Relaxed structures: Ge/ZnS0.0625Se0.9375 on GaAs(110)

Each layer is strained to the substrate's lattice, and an alloy is one quasirandom cell.

A superlattice of the two layers (Ge64S2Se30Zn32), relaxed in r2SCAN:
128
Lattice="7.9917 0 0 0 11.302 0 0 0 31.87" pbc="T T T"
Ge 2 4.291 0.943
Ge 5.994 4.291 0.943
Ge 2.001 9.936 0.942
Ge 5.993 9.936 0.942
Ge 0.001 0.027 1.095
Ge 3.997 0.031 1.106
Ge 0.001 5.683 1.107
Ge 3.997 5.688 1.1
Ge 0.001 1.588 2.99
Ge 3.997 1.588 2.997
Ge 1.999 3 3.012
Ge 5.994 3 3.012
Ge 0.001 7.24 2.998
Ge 3.997 7.242 2.995
Ge 1.998 8.651 3.014
Ge 5.995 8.651 3.014
Ge 0 0.153 4.985
Ge 3.996 0.152 4.987
Ge 1.998 4.39 5.017
Ge 5.994 4.39 5.017
Ge 0 5.803 4.986
Ge 3.996 5.803 4.985
Ge 1.998 10.043 5.017
Ge 5.995 10.043 5.017
Ge 0 1.567 6.986
Ge 3.996 1.567 6.984
Ge 1.998 2.979 7.011
Ge 5.994 2.979 7.011
Ge 0 7.218 6.984
Ge 3.996 7.218 6.985
Ge 1.998 8.63 7.012
Ge 5.994 8.63 7.012
Ge 0 0.155 8.986
Ge 3.996 0.154 8.979
Ge 1.997 4.39 9.008
Ge 5.994 4.39 9.008
Ge 0 5.803 8.979
Ge 3.996 5.802 8.981
Ge 1.997 10.044 9.008
Ge 5.994 10.044 9.008
Ge 0 1.562 10.989
Ge 3.995 1.563 10.973
Ge 1.998 2.976 11.008
Ge 5.993 2.976 11.008
Ge 0 7.215 10.972
Ge 3.995 7.216 10.974
Ge 1.997 8.627 11.004
Ge 5.994 8.627 11.004
Ge -0.001 0.163 12.994
Ge 3.995 0.169 12.974
Ge 1.999 4.416 12.995
Ge 5.992 4.416 12.995
Ge -0.001 5.825 12.975
Ge 3.995 5.83 12.982
Ge 1.999 10.057 12.997
Ge 5.991 10.057 12.997
Ge 1.996 2.852 14.881
Ge 5.993 2.852 14.881
Ge 1.995 8.506 14.895
Ge 5.995 8.506 14.895
Ge 3.995 1.457 15.043
Ge 7.991 7.108 15.049
Ge 7.991 1.461 15.061
Ge 3.995 7.107 15.063
Zn 3.994 5.599 16.927
Zn 7.99 5.613 16.914
Zn 3.994 11.276 16.918
Zn 7.99 0.036 16.989
Se 1.987 4.119 17.017
Se 6.002 4.12 17.017
Se 1.985 9.813 17.014
Se 6.003 9.813 17.014
Se 3.994 1.269 19.001
S 7.99 1.261 19.015
Zn 1.929 2.598 18.975
Zn 6.06 2.598 18.975
Se 3.994 6.91 19.004
Se 7.99 6.912 19
Zn 1.997 8.308 18.971
Zn 5.991 8.308 18.971
Se 1.987 4.077 20.929
Se 6.002 4.077 20.929
Se 1.985 9.763 20.933
Se 6.003 9.763 20.933
Zn 7.99 11.198 20.916
Zn 3.994 5.481 20.972
Zn 7.99 5.495 20.976
Zn 3.994 11.151 20.972
Se 0 1.264 22.947
Zn 1.992 2.674 22.923
Zn 5.999 2.674 22.923
Zn 1.99 8.34 22.922
Zn 6.001 8.34 22.922
Se 3.995 1.272 22.95
Se 0 6.921 22.95
Se 3.995 6.92 22.951
Se 1.99 4.078 24.916
Se 6.003 4.078 24.916
Zn 0 5.497 24.931
Zn 3.996 5.485 24.937
Se 1.987 9.763 24.909
Se 6.006 9.764 24.909
Zn 3.996 11.152 24.934
Zn 0 11.2 24.981
S 0.001 1.266 26.895
Se 3.997 1.277 26.912
Zn 1.932 2.616 26.876
Zn 6.062 2.616 26.876
Se 0.001 6.922 26.914
Se 3.997 6.92 26.912
Zn 2 8.329 26.878
Zn 5.994 8.329 26.878
Se 1.989 4.065 28.838
Se 6.006 4.065 28.838
Se 1.985 9.763 28.842
Se 6.01 9.762 28.842
Zn 0.002 11.193 28.804
Zn 0.002 5.476 28.884
Zn 3.998 5.457 28.87
Zn 3.998 11.135 28.881
Se 0.001 1.323 30.834
Se 3.997 6.97 30.834
Se 3.997 1.323 30.856
Zn 1.995 2.804 30.943
Zn 6 2.804 30.943
Se 0.002 6.972 30.85
Zn 1.995 8.461 30.931
Zn 6 8.461 30.931
